Relaxed structures from a DFT study of Sb substituting for Si at the (114)[1-10] symmetric tilt grain boundary in C11b WSi2

They can include metastable forms and reference structures, such as a clean host or a free molecule. Learned potentials proposed many of the starting structures, and made any amorphous part.

A periodic cell (1 Sb, 95 Si and 48 W atoms), relaxed in r2SCAN with the first 24 atoms held:
144
Lattice="6.8128 -5.9878 0 6.8128 5.9878 0 0 0 24.0096" pbc="T T T"
Si 7.663 -3.423 0.211
Si 5.392 2.565 0.211
Si 9.934 2.565 0.211
W 2.41 -1.005 0.593
W 6.952 -1.005 0.593
W 11.494 -1.005 0.593
Si 2.732 1.498 1.086
Si 7.274 1.498 1.086
Si 11.815 1.498 1.086
Si 4.811 -1.777 1.706
Si 9.353 -1.777 1.706
Si 7.082 4.211 1.706
Si 1.899 0.114 22.129
Si 6.441 0.114 22.129
Si 10.982 0.114 22.129
Si 6.487 -2.533 22.416
Si 4.215 3.455 22.416
Si 8.757 3.455 22.416
W 6.388 -5.093 22.952
W 4.117 0.895 22.952
W 8.659 0.895 22.952
Si 4.546 -1.522 23.356
Si 9.088 -1.522 23.356
Si 6.817 4.466 23.356
W 7.202 -5.24 2.105
W 4.933 0.748 2.104
W 9.474 0.748 2.107
Si 7.103 -2.683 2.586
Si 4.833 3.306 2.587
Si 9.374 3.305 2.586
Si 2.615 -0.101 3.063
Si 7.158 -0.1 3.066
Si 11.699 -0.1 3.067
W 4.866 -3.525 3.56
W 9.409 -3.525 3.556
W 7.139 2.464 3.56
Si 4.879 -0.939 4.086
Si 9.421 -0.939 4.091
Si 7.151 5.051 4.09
Si 7.141 -4.376 4.534
Si 4.871 1.613 4.532
Si 9.412 1.611 4.535
W 2.609 -1.808 5.043
W 7.149 -1.809 5.042
W 4.881 4.182 5.046
Si 2.604 0.754 5.535
Si 7.144 0.755 5.545
Si 11.687 0.755 5.552
Si 4.872 -2.663 6.023
Si 9.416 -2.661 6.019
Si 7.148 3.33 6.024
W 0.336 -0.083 6.513
W 4.876 -0.087 6.503
W 9.417 -0.084 6.519
Si 7.138 -3.503 7.036
Si 4.88 2.491 7.032
Si 9.415 2.484 7.034
Si 2.6 -0.927 7.513
Si 7.134 -0.928 7.509
Si 11.693 -0.919 7.523
W 2.611 1.611 7.969
W 7.147 1.622 8.004
W 11.677 1.615 8.019
Si 4.847 -1.776 8.484
Si 9.394 -1.736 8.477
Si 7.142 4.221 8.494
Si 4.885 0.747 8.929
Si 7.148 -5.233 8.963
Si 9.423 0.773 8.975
W 7.069 -2.65 9.438
W 4.889 3.352 9.45
W 9.384 3.33 9.45
Si 2.646 -0.228 10.119
Si 7.166 -0.13 10.055
Si 11.697 -0.132 10.138
Si 4.834 -3.455 10.407
Si 7.145 2.534 10.4
Sb 9.403 -3.52 10.511
W 4.952 -0.912 10.909
W 7.23 5.076 10.944
W 9.43 -0.845 10.996
Si 4.822 1.508 11.312
Si 6.737 -4.482 11.379
Si 9.132 1.596 11.352
Si 3.768 -2.543 12.294
Si 6.045 3.416 12.294
Si 8.182 -2.508 12.439
W 6.828 0.968 12.557
W 11.207 1.027 12.636
W 2.012 0.984 12.721
Si 1.827 -1.519 13.099
Si 6.292 -1.471 13.103
Si 10.919 -1.501 13.094
Si 4.22 1.792 13.677
Si 8.88 1.781 13.735
Si 6.535 -4.225 13.754
W 4.143 -0.745 14.149
W 6.44 5.228 14.142
W 8.726 -0.74 14.179
Si 4.265 -3.304 14.642
Si 6.539 2.657 14.622
Si 8.793 -3.319 14.676
Si 1.923 0.087 15.134
Si 6.476 0.094 15.092
Si 11.02 0.092 15.106
W 6.485 -2.46 15.615
W 4.227 3.513 15.586
W 8.762 3.52 15.596
Si 6.474 -5.052 16.136
Si 4.207 0.942 16.117
Si 8.751 0.938 16.134
Si 4.213 -1.613 16.579
Si 8.76 -1.619 16.595
Si 6.489 4.367 16.573
W 8.744 -4.187 17.103
W 6.472 1.803 17.075
W 11.02 1.802 17.091
Si 1.936 -0.764 17.593
Si 6.477 -0.758 17.586
Si 11.022 -0.763 17.586
Si 6.475 -3.331 18.068
Si 4.206 2.652 18.064
Si 8.748 2.654 18.063
W 4.202 0.082 18.551
W 8.747 0.081 18.555
W 13.288 0.076 18.552
Si 4.202 -2.493 19.08
Si 8.744 -2.494 19.084
Si 6.473 3.494 19.077
Si 1.934 0.919 19.566
Si 6.476 0.92 19.558
Si 11.019 0.92 19.561
W 1.927 -1.632 20.044
W 6.469 -1.63 20.045
W 11.013 -1.631 20.042
Si 6.484 -4.225 20.532
Si 4.214 1.763 20.531
Si 8.755 1.763 20.532
Si 4.182 -0.768 20.991
Si 8.723 -0.768 20.992
Si 6.452 5.219 20.992
W 4.235 -3.348 21.51
W 8.777 -3.349 21.512
W 6.506 2.64 21.508

A slab (1 Sb, 95 Si and 48 W atoms), relaxed in r2SCAN with the first 24 atoms held:
144
Lattice="6.8128 -5.9878 0 6.8128 5.9878 0 0 0 37.21" pbc="T T F"
Si 1.984 0.124 16.901
Si 6.526 0.124 16.901
Si 11.068 0.124 16.901
Si 6.538 -2.527 17.208
Si 4.267 3.461 17.208
Si 8.809 3.461 17.208
W 6.48 -5.102 17.763
W 4.209 0.886 17.763
W 8.751 0.886 17.763
Si 4.564 -1.54 18.155
Si 9.106 -1.54 18.155
Si 6.835 4.448 18.155
Si 7.688 -3.392 19.041
Si 5.416 2.596 19.041
Si 9.958 2.596 19.041
W 2.389 -0.975 19.374
W 6.931 -0.975 19.374
W 11.473 -0.975 19.374
Si 2.749 1.519 19.88
Si 7.291 1.519 19.88
Si 11.833 1.519 19.88
Si 4.812 -1.76 20.519
Si 9.355 -1.76 20.519
Si 7.083 4.228 20.519
Sb 6.54 -3.797 6.046
Si 4.25 0.484 6.511
Si 8.835 0.486 6.51
W 6.543 0.803 7.519
W 1.971 0.89 7.524
W 11.112 0.89 7.524
Si 6.545 -1.711 7.918
Si 1.942 -1.596 7.906
Si 11.146 -1.596 7.906
Si 4.239 1.967 8.292
Si 8.845 1.965 8.293
Si 6.542 -4.287 8.522
W 4.29 -0.765 8.913
W 8.795 -0.765 8.914
W 6.544 5.228 8.985
Si 4.273 -3.296 9.29
Si 8.809 -3.294 9.288
Si 6.541 2.66 9.294
Si 2.031 0.09 9.886
Si 6.542 0.069 9.889
Si 11.054 0.09 9.886
W 6.54 -2.487 10.393
W 4.262 3.505 10.396
W 8.82 3.505 10.396
Si 4.276 0.946 10.828
Si 8.807 0.945 10.829
Si 6.541 -5.069 10.913
Si 4.271 -1.636 11.344
Si 8.811 -1.637 11.344
Si 6.541 4.345 11.351
W 8.814 -4.188 11.87
W 6.541 1.799 11.86
W 11.083 1.8 11.87
Si 2.001 -0.77 12.359
Si 6.541 -0.769 12.358
Si 11.08 -0.77 12.359
Si 6.541 -3.342 12.847
Si 4.272 2.642 12.839
Si 8.81 2.642 12.839
W 4.273 0.081 13.329
W 8.808 0.081 13.33
W 13.354 0.074 13.347
Si 4.267 -2.495 13.858
Si 8.812 -2.495 13.858
Si 6.54 3.492 13.86
Si 2.003 0.923 14.331
Si 6.542 0.923 14.328
Si 11.08 0.923 14.332
W 1.998 -1.628 14.838
W 6.539 -1.627 14.839
W 11.08 -1.628 14.838
Si 6.548 -4.224 15.325
Si 4.278 1.765 15.321
Si 8.819 1.765 15.321
Si 4.258 -0.765 15.772
Si 8.799 -0.765 15.773
Si 6.528 5.219 15.781
W 4.295 -3.345 16.298
W 8.838 -3.345 16.299
W 6.566 2.643 16.298
W 7.21 -5.22 20.923
W 4.939 0.768 20.923
W 9.481 0.768 20.923
Si 7.104 -2.661 21.407
Si 4.833 3.327 21.407
Si 9.375 3.327 21.407
Si 2.624 -0.077 21.88
Si 7.166 -0.078 21.88
Si 11.708 -0.077 21.88
W 4.871 -3.505 22.366
W 9.413 -3.505 22.366
W 7.142 2.483 22.367
Si 4.888 -0.915 22.922
Si 9.43 -0.915 22.922
Si 7.159 5.073 22.922
Si 7.147 -4.355 23.365
Si 4.876 1.633 23.365
Si 9.418 1.633 23.365
W 2.619 -1.788 23.859
W 7.161 -1.788 23.859
W 4.89 4.2 23.859
Si 2.611 0.771 24.374
Si 7.153 0.771 24.374
Si 11.695 0.771 24.374
Si 4.887 -2.641 24.848
Si 9.428 -2.641 24.848
Si 7.158 3.347 24.848
W 0.343 -0.067 25.352
W 4.885 -0.067 25.352
W 9.427 -0.067 25.352
Si 7.157 -3.502 25.863
Si 4.886 2.485 25.863
Si 9.428 2.485 25.863
Si 2.615 -0.918 26.382
Si 7.157 -0.918 26.382
Si 11.699 -0.918 26.382
W 2.616 1.642 26.795
W 7.158 1.642 26.795
W 11.7 1.642 26.795
Si 4.889 -1.794 27.327
Si 9.431 -1.794 27.327
Si 7.16 4.194 27.327
Si 7.156 -5.173 27.925
Si 4.885 0.815 27.925
Si 9.427 0.815 27.925
W 7.16 -2.631 28.287
W 4.889 3.356 28.287
W 9.431 3.356 28.287
Si 2.613 0.11 28.946
Si 7.154 0.11 28.946
Si 11.696 0.11 28.946
Si 4.897 -3.529 29.288
Si 9.439 -3.529 29.288
Si 7.168 2.459 29.288
W 4.882 -1.058 29.691
W 9.424 -1.058 29.691
W 7.153 4.929 29.691
Si 2.611 -1.387 30.715
Si 7.153 -1.387 30.715
Si 11.695 -1.387 30.715

A slab (1 Sb, 95 Si and 48 W atoms), relaxed in r2SCAN with the first 24 atoms held:
144
Lattice="6.8128 -5.9878 0 6.8128 5.9878 0 0 0 37.21" pbc="T T F"
Si 1.984 0.124 16.901
Si 6.526 0.124 16.901
Si 11.068 0.124 16.901
Si 6.538 -2.527 17.208
Si 4.267 3.461 17.208
Si 8.809 3.461 17.208
W 6.48 -5.102 17.763
W 4.209 0.886 17.763
W 8.751 0.886 17.763
Si 4.564 -1.54 18.155
Si 9.106 -1.54 18.155
Si 6.835 4.448 18.155
Si 7.688 -3.392 19.041
Si 5.416 2.596 19.041
Si 9.958 2.596 19.041
W 2.389 -0.975 19.374
W 6.931 -0.975 19.374
W 11.473 -0.975 19.374
Si 2.749 1.519 19.88
Si 7.291 1.519 19.88
Si 11.833 1.519 19.88
Si 4.812 -1.76 20.519
Si 9.355 -1.76 20.519
Si 7.083 4.228 20.519
Si 6.554 -5.511 6.497
Si 4.283 0.477 6.497
Si 8.825 0.477 6.497
W 2.011 0.802 7.522
W 6.553 0.802 7.522
W 11.095 0.801 7.522
Si 1.989 -1.67 7.927
Si 6.531 -1.67 7.927
Si 11.073 -1.67 7.927
Si 6.547 -4.018 8.268
Si 4.276 1.97 8.268
Si 8.818 1.97 8.268
W 4.268 -0.77 8.923
W 8.81 -0.77 8.923
W 6.54 5.218 8.923
Si 4.272 -3.314 9.294
Si 8.814 -3.314 9.294
Si 6.543 2.674 9.294
Si 1.999 0.069 9.887
Si 6.541 0.069 9.887
Si 11.083 0.069 9.887
W 6.542 -2.485 10.414
W 4.271 3.503 10.414
W 8.813 3.503 10.414
Si 6.541 -5.044 10.833
Si 4.27 0.944 10.833
Si 8.812 0.944 10.833
Si 4.27 -1.64 11.351
Si 8.812 -1.64 11.351
Si 6.541 4.347 11.351
W 8.813 -4.191 11.864
W 6.542 1.796 11.864
W 11.084 1.796 11.864
Si 1.999 -0.769 12.36
Si 6.541 -0.769 12.36
Si 11.083 -0.769 12.36
Si 6.542 -3.347 12.845
Si 4.271 2.641 12.845
Si 8.813 2.641 12.845
W 4.27 0.079 13.333
W 8.812 0.079 13.333
W 13.354 0.079 13.333
Si 4.269 -2.494 13.857
Si 8.811 -2.494 13.858
Si 6.54 3.494 13.857
Si 2 0.923 14.329
Si 6.542 0.923 14.329
Si 11.084 0.923 14.329
W 1.998 -1.629 14.841
W 6.54 -1.629 14.841
W 11.082 -1.629 14.84
Si 6.549 -4.224 15.323
Si 4.278 1.764 15.323
Si 8.82 1.764 15.323
Si 4.258 -0.766 15.773
Si 8.8 -0.766 15.773
Si 6.529 5.222 15.773
W 4.295 -3.345 16.298
W 8.837 -3.345 16.299
W 6.566 2.643 16.298
W 7.21 -5.219 20.923
W 4.939 0.769 20.923
W 9.48 0.767 20.92
Si 7.105 -2.661 21.409
Si 4.832 3.327 21.408
Si 9.374 3.326 21.402
Si 2.624 -0.074 21.881
Si 7.166 -0.078 21.88
Si 11.706 -0.078 21.88
W 4.871 -3.505 22.365
W 9.413 -3.502 22.375
W 7.141 2.483 22.365
Si 4.89 -0.912 22.921
Si 9.43 -0.916 22.922
Si 7.156 5.075 22.921
Si 7.148 -4.354 23.368
Si 4.875 1.634 23.368
Si 9.418 1.63 23.357
W 2.619 -1.786 23.847
W 7.163 -1.787 23.862
W 4.888 4.2 23.862
Si 2.611 0.781 24.388
Si 7.153 0.771 24.372
Si 11.695 0.771 24.372
Si 4.892 -2.642 24.84
Si 7.15 3.346 24.84
Si 9.428 -2.634 24.865
W 0.343 -0.063 25.352
W 4.885 -0.064 25.352
W 9.427 -0.068 25.351
Si 9.427 2.481 25.838
Si 7.161 -3.498 25.877
Si 4.88 2.49 25.877
Si 2.614 -0.941 26.328
Si 7.164 -0.916 26.386
Si 11.689 -0.916 26.386
W 2.615 1.639 26.84
W 7.148 1.647 26.787
W 11.709 1.648 26.787
Si 4.902 -1.797 27.311
Si 7.14 4.191 27.311
Si 9.428 -1.786 27.378
Si 7.16 -5.161 27.93
Si 4.882 0.826 27.929
Si 9.427 0.816 27.876
W 9.428 3.347 28.233
W 7.146 -2.617 28.305
W 4.896 3.371 28.304
Si 2.614 -0.132 28.728
Si 7.14 0.128 28.926
Si 11.716 0.129 28.926
Si 4.82 -3.525 29.289
Si 7.224 2.463 29.288
W 4.892 -1.071 29.685
W 9.429 -0.903 29.698
W 7.152 4.915 29.685
Sb 9.431 -3.619 29.797
Si 2.616 -1.334 30.714
Si 7.164 -1.321 30.72
Si 11.694 -1.319 30.722

A slab (1 Sb, 95 Si and 48 W atoms), relaxed in r2SCAN with the first 24 atoms held:
144
Lattice="6.8128 -5.9878 0 6.8128 5.9878 0 0 0 37.21" pbc="T T F"
Si 1.984 0.124 16.901
Si 6.526 0.124 16.901
Si 11.068 0.124 16.901
Si 6.538 -2.527 17.208
Si 4.267 3.461 17.208
Si 8.809 3.461 17.208
W 6.48 -5.102 17.763
W 4.209 0.886 17.763
W 8.751 0.886 17.763
Si 4.564 -1.54 18.155
Si 9.106 -1.54 18.155
Si 6.835 4.448 18.155
Si 7.688 -3.392 19.041
Si 5.416 2.596 19.041
Si 9.958 2.596 19.041
W 2.389 -0.975 19.374
W 6.931 -0.975 19.374
W 11.473 -0.975 19.374
Si 2.749 1.519 19.88
Si 7.291 1.519 19.88
Si 11.833 1.519 19.88
Si 4.812 -1.76 20.519
Si 9.355 -1.76 20.519
Si 7.083 4.228 20.519
Si 6.554 -5.511 6.497
Si 4.283 0.477 6.497
Si 8.825 0.477 6.497
W 2.011 0.801 7.521
W 6.553 0.801 7.521
W 11.095 0.801 7.521
Si 1.989 -1.67 7.926
Si 6.531 -1.67 7.926
Si 11.073 -1.67 7.926
Si 6.547 -4.018 8.268
Si 4.276 1.97 8.268
Si 8.818 1.97 8.268
W 4.268 -0.77 8.922
W 8.81 -0.77 8.922
W 6.54 5.218 8.922
Si 4.272 -3.314 9.293
Si 8.814 -3.314 9.293
Si 6.543 2.674 9.293
Si 1.999 0.069 9.887
Si 6.541 0.069 9.887
Si 11.083 0.069 9.887
W 6.542 -2.485 10.414
W 4.271 3.503 10.414
W 8.813 3.503 10.414
Si 6.541 -5.044 10.832
Si 4.27 0.944 10.832
Si 8.812 0.944 10.832
Si 4.27 -1.64 11.351
Si 8.812 -1.64 11.351
Si 6.541 4.347 11.351
W 8.813 -4.191 11.864
W 6.542 1.797 11.864
W 11.084 1.796 11.864
Si 1.999 -0.769 12.36
Si 6.541 -0.769 12.36
Si 11.083 -0.769 12.36
Si 6.542 -3.347 12.845
Si 4.271 2.641 12.845
Si 8.813 2.641 12.845
W 4.27 0.079 13.333
W 8.812 0.079 13.333
W 13.354 0.079 13.333
Si 4.269 -2.494 13.857
Si 8.811 -2.494 13.857
Si 6.54 3.494 13.857
Si 2 0.923 14.329
Si 6.542 0.923 14.329
Si 11.084 0.923 14.329
W 1.998 -1.629 14.84
W 6.54 -1.629 14.84
W 11.082 -1.629 14.84
Si 6.549 -4.224 15.323
Si 4.278 1.764 15.323
Si 8.82 1.764 15.323
Si 4.258 -0.766 15.773
Si 8.8 -0.766 15.773
Si 6.529 5.222 15.773
W 4.295 -3.345 16.298
W 8.837 -3.345 16.298
W 6.566 2.643 16.297
W 7.21 -5.219 20.921
W 4.938 0.767 20.92
W 9.482 0.767 20.92
Si 7.104 -2.657 21.412
Si 4.832 3.326 21.408
Si 9.376 3.327 21.408
Si 2.624 -0.077 21.88
Si 7.165 -0.079 21.882
Si 11.707 -0.077 21.88
W 4.87 -3.504 22.369
W 9.413 -3.504 22.369
W 7.142 2.48 22.36
Si 4.888 -0.916 22.924
Si 9.429 -0.916 22.924
Si 7.159 5.071 22.92
Si 7.147 -4.355 23.363
Si 4.878 1.632 23.366
Si 9.416 1.631 23.366
W 2.618 -1.786 23.855
W 7.16 -1.789 23.862
W 4.889 4.202 23.854
Si 2.611 0.769 24.373
Si 7.153 0.756 24.371
Si 11.695 0.769 24.374
Si 7.157 3.338 24.841
Si 4.887 -2.635 24.86
Si 9.426 -2.634 24.86
W 0.343 -0.064 25.351
W 4.878 -0.072 25.355
W 9.434 -0.072 25.356
Si 7.157 -3.503 25.85
Si 4.883 2.485 25.855
Si 9.431 2.485 25.854
Si 2.632 -0.916 26.377
Si 11.68 -0.916 26.377
Si 7.155 -0.871 26.463
W 2.629 1.639 26.805
W 11.685 1.638 26.806
W 7.157 1.683 26.751
Si 7.157 4.206 27.296
Si 4.921 -1.783 27.37
Si 9.393 -1.783 27.371
Si 7.157 -5.209 27.919
Si 4.974 0.797 27.954
Si 9.341 0.795 27.951
W 7.158 -2.703 28.264
W 4.907 3.372 28.271
W 9.407 3.371 28.271
Si 2.628 0.086 28.953
Si 11.685 0.083 28.95
Si 7.155 2.394 29.173
Si 4.783 -3.549 29.271
Si 9.536 -3.549 29.27
W 7.158 4.878 29.679
W 4.946 -1.092 29.77
W 9.369 -1.091 29.772
Si 7.157 -1.829 30.63
Si 2.653 -1.449 30.698
Si 11.663 -1.448 30.699
Sb 7.161 0.666 31.065

A slab (1 Sb, 95 Si and 48 W atoms), relaxed in r2SCAN with the first 24 atoms held:
144
Lattice="6.8128 -5.9878 0 6.8128 5.9878 0 0 0 37.21" pbc="T T F"
Si 1.984 0.124 16.901
Si 6.526 0.124 16.901
Si 11.068 0.124 16.901
Si 6.538 -2.527 17.208
Si 4.267 3.461 17.208
Si 8.809 3.461 17.208
W 6.48 -5.102 17.763
W 4.209 0.886 17.763
W 8.751 0.886 17.763
Si 4.564 -1.54 18.155
Si 9.106 -1.54 18.155
Si 6.835 4.448 18.155
Si 7.688 -3.392 19.041
Si 5.416 2.596 19.041
Si 9.958 2.596 19.041
W 2.389 -0.975 19.374
W 6.931 -0.975 19.374
W 11.473 -0.975 19.374
Si 2.749 1.519 19.88
Si 7.291 1.519 19.88
Si 11.833 1.519 19.88
Si 4.812 -1.76 20.519
Si 9.355 -1.76 20.519
Si 7.083 4.228 20.519
Si 6.542 -5.457 6.489
Sb 8.81 -2.506 6.507
Si 8.814 0.35 6.487
Si 4.272 0.537 6.487
W 2.001 0.821 7.514
W 6.515 0.86 7.526
W 11.111 0.859 7.526
Si 1.998 -1.709 7.933
Si 6.558 -1.619 7.888
Si 11.065 -1.621 7.887
Si 8.812 1.906 8.272
Si 6.538 -4.116 8.386
Si 4.275 1.873 8.386
W 4.266 -0.756 8.921
W 8.813 -0.784 8.944
W 6.543 5.232 8.922
Si 4.247 -3.303 9.301
Si 6.563 2.684 9.301
Si 8.812 -3.345 9.351
Si 1.999 0.062 9.891
Si 6.546 0.084 9.882
Si 11.078 0.084 9.883
W 6.546 -2.485 10.382
W 4.264 3.503 10.382
W 8.812 3.514 10.413
Si 8.811 0.959 10.836
Si 6.536 -5.053 10.852
Si 4.275 0.934 10.853
Si 4.269 -1.637 11.345
Si 6.541 4.351 11.345
Si 8.811 -1.631 11.363
W 8.812 -4.188 11.867
W 6.538 1.798 11.87
W 11.086 1.798 11.869
Si 1.998 -0.768 12.363
Si 6.538 -0.764 12.36
Si 11.085 -0.765 12.361
Si 6.544 -3.345 12.842
Si 4.268 2.643 12.842
Si 8.812 2.64 12.846
W 4.269 0.079 13.335
W 8.812 0.079 13.334
W 13.354 0.079 13.334
Si 4.268 -2.493 13.859
Si 8.81 -2.494 13.861
Si 6.539 3.495 13.859
Si 2 0.923 14.335
Si 6.542 0.927 14.33
Si 11.084 0.926 14.33
W 1.997 -1.628 14.84
W 6.54 -1.628 14.835
W 11.081 -1.628 14.836
Si 6.548 -4.223 15.323
Si 4.277 1.765 15.323
Si 8.819 1.764 15.325
Si 4.258 -0.766 15.775
Si 8.8 -0.765 15.774
Si 6.528 5.221 15.775
W 4.296 -3.345 16.298
W 8.837 -3.344 16.3
W 6.565 2.643 16.299
W 7.21 -5.219 20.923
W 4.938 0.768 20.922
W 9.482 0.768 20.923
Si 7.103 -2.66 21.407
Si 4.833 3.327 21.407
Si 9.375 3.327 21.407
Si 2.623 -0.077 21.881
Si 7.166 -0.077 21.88
Si 11.708 -0.077 21.881
W 4.87 -3.503 22.368
W 9.413 -3.504 22.367
W 7.142 2.485 22.366
Si 4.887 -0.915 22.92
Si 9.429 -0.914 22.92
Si 7.159 5.073 22.923
Si 7.147 -4.355 23.364
Si 4.877 1.633 23.363
Si 9.417 1.633 23.364
W 2.617 -1.787 23.86
W 7.161 -1.79 23.856
W 4.892 4.201 23.861
Si 2.609 0.773 24.375
Si 7.153 0.769 24.374
Si 11.697 0.773 24.376
Si 4.887 -2.641 24.846
Si 9.426 -2.642 24.845
Si 7.157 3.341 24.848
W 4.886 -0.067 25.347
W 9.426 -0.067 25.348
W 0.343 -0.064 25.355
Si 7.156 -3.493 25.872
Si 4.881 2.483 25.866
Si 9.432 2.483 25.866
Si 2.607 -0.92 26.371
Si 7.156 -0.898 26.392
Si 11.705 -0.92 26.371
W 2.619 1.642 26.807
W 11.696 1.641 26.808
W 7.158 1.652 26.8
Si 4.876 -1.786 27.297
Si 9.437 -1.788 27.296
Si 7.156 4.187 27.321
Si 7.157 -5.168 27.932
Si 4.921 0.833 27.933
Si 9.395 0.833 27.935
W 7.156 -2.611 28.257
W 4.869 3.375 28.295
W 9.442 3.376 28.295
Si 2.625 0.096 28.905
Si 11.693 0.101 28.911
Si 7.159 -0.067 29.057
Si 7.156 2.389 29.25
Si 4.981 -3.497 29.303
Si 9.326 -3.501 29.301
W 4.813 -1.038 29.628
W 9.51 -1.044 29.628
W 7.162 4.875 29.696
Si 2.588 -1.332 30.733
Si 11.736 -1.336 30.731

A slab (96 Si and 48 W atoms), relaxed in r2SCAN with the first 24 atoms held:
144
Lattice="6.8128 -5.9878 0 6.8128 5.9878 0 0 0 37.21" pbc="T T F"
Si 1.984 0.124 16.901
Si 6.526 0.124 16.901
Si 11.068 0.124 16.901
Si 6.538 -2.527 17.208
Si 4.267 3.461 17.208
Si 8.809 3.461 17.208
W 6.48 -5.102 17.763
W 4.209 0.886 17.763
W 8.751 0.886 17.763
Si 4.564 -1.54 18.155
Si 9.106 -1.54 18.155
Si 6.835 4.448 18.155
Si 7.688 -3.392 19.041
Si 5.416 2.596 19.041
Si 9.958 2.596 19.041
W 2.389 -0.975 19.374
W 6.931 -0.975 19.374
W 11.473 -0.975 19.374
Si 2.749 1.519 19.88
Si 7.291 1.519 19.88
Si 11.833 1.519 19.88
Si 4.812 -1.76 20.519
Si 9.355 -1.76 20.519
Si 7.083 4.228 20.519
Si 6.548 -5.459 6.475
Si 8.812 0.005 6.479
Si 4.264 0.533 6.474
Si 8.811 -2.505 6.92
W 6.513 0.811 7.516
W 11.112 0.81 7.516
W 2 0.901 7.487
Si 2 -1.706 7.928
Si 6.605 -1.638 7.906
Si 11.018 -1.64 7.906
Si 8.812 1.845 8.165
Si 6.534 -4.055 8.33
Si 4.277 1.932 8.331
W 4.265 -0.751 8.899
W 6.546 5.237 8.899
W 8.812 -0.805 8.991
Si 4.225 -3.308 9.284
Si 6.583 2.68 9.284
Si 8.811 -3.342 9.375
Si 1.999 0.079 9.861
Si 6.541 0.08 9.887
Si 11.083 0.08 9.887
W 6.536 -2.488 10.402
W 4.273 3.499 10.402
W 8.811 3.521 10.403
Si 6.537 -5.049 10.842
Si 4.272 0.939 10.842
Si 8.811 0.974 10.833
Si 4.266 -1.635 11.337
Si 6.543 4.353 11.337
Si 8.811 -1.639 11.389
W 8.812 -4.191 11.873
W 6.538 1.797 11.866
W 11.085 1.798 11.866
Si 1.998 -0.768 12.35
Si 6.536 -0.764 12.361
Si 11.086 -0.764 12.362
Si 6.542 -3.345 12.845
Si 4.27 2.642 12.845
Si 8.812 2.644 12.839
W 4.268 0.079 13.332
W 8.811 0.081 13.338
W 13.355 0.079 13.332
Si 4.267 -2.491 13.855
Si 8.81 -2.495 13.867
Si 6.54 3.497 13.855
Si 2 0.921 14.334
Si 6.541 0.928 14.329
Si 11.085 0.928 14.329
W 1.998 -1.627 14.838
W 6.539 -1.627 14.838
W 11.081 -1.628 14.839
Si 6.548 -4.224 15.323
Si 4.277 1.764 15.323
Si 8.819 1.766 15.323
Si 4.257 -0.766 15.774
Si 8.8 -0.763 15.774
Si 6.529 5.222 15.774
W 4.296 -3.344 16.298
W 8.837 -3.345 16.302
W 6.565 2.643 16.298
W 7.21 -5.22 20.923
W 4.939 0.767 20.923
W 9.482 0.768 20.923
Si 7.104 -2.66 21.407
Si 4.833 3.327 21.407
Si 9.375 3.327 21.407
Si 2.623 -0.077 21.881
Si 7.166 -0.077 21.88
Si 11.709 -0.077 21.881
W 4.871 -3.504 22.369
W 9.413 -3.504 22.368
W 7.142 2.484 22.366
Si 4.888 -0.915 22.92
Si 9.43 -0.915 22.921
Si 7.16 5.072 22.924
Si 7.147 -4.356 23.365
Si 4.877 1.633 23.364
Si 9.418 1.633 23.364
W 2.618 -1.787 23.861
W 7.161 -1.79 23.856
W 4.893 4.201 23.861
Si 2.61 0.772 24.376
Si 7.154 0.769 24.374
Si 11.698 0.773 24.376
Si 4.888 -2.642 24.847
Si 9.427 -2.642 24.846
Si 7.158 3.34 24.849
W 4.887 -0.067 25.348
W 9.427 -0.067 25.349
W 0.344 -0.065 25.355
Si 7.157 -3.493 25.873
Si 4.882 2.482 25.866
Si 9.433 2.482 25.867
Si 2.608 -0.921 26.371
Si 7.157 -0.899 26.392
Si 11.706 -0.921 26.372
W 2.619 1.641 26.808
W 11.697 1.641 26.809
W 7.159 1.651 26.801
Si 4.878 -1.787 27.298
Si 9.439 -1.788 27.298
Si 7.157 4.186 27.321
Si 7.158 -5.168 27.932
Si 4.921 0.832 27.933
Si 9.395 0.833 27.936
W 7.158 -2.612 28.259
W 4.872 3.373 28.296
W 9.443 3.374 28.297
Si 2.624 0.095 28.906
Si 11.694 0.1 28.911
Si 7.159 -0.067 29.057
Si 4.981 -3.497 29.303
Si 9.333 -3.5 29.301
Si 7.16 2.387 29.251
W 4.813 -1.038 29.629
W 9.509 -1.041 29.629
W 7.161 4.877 29.696
Si 2.588 -1.332 30.733
Si 11.736 -1.336 30.732
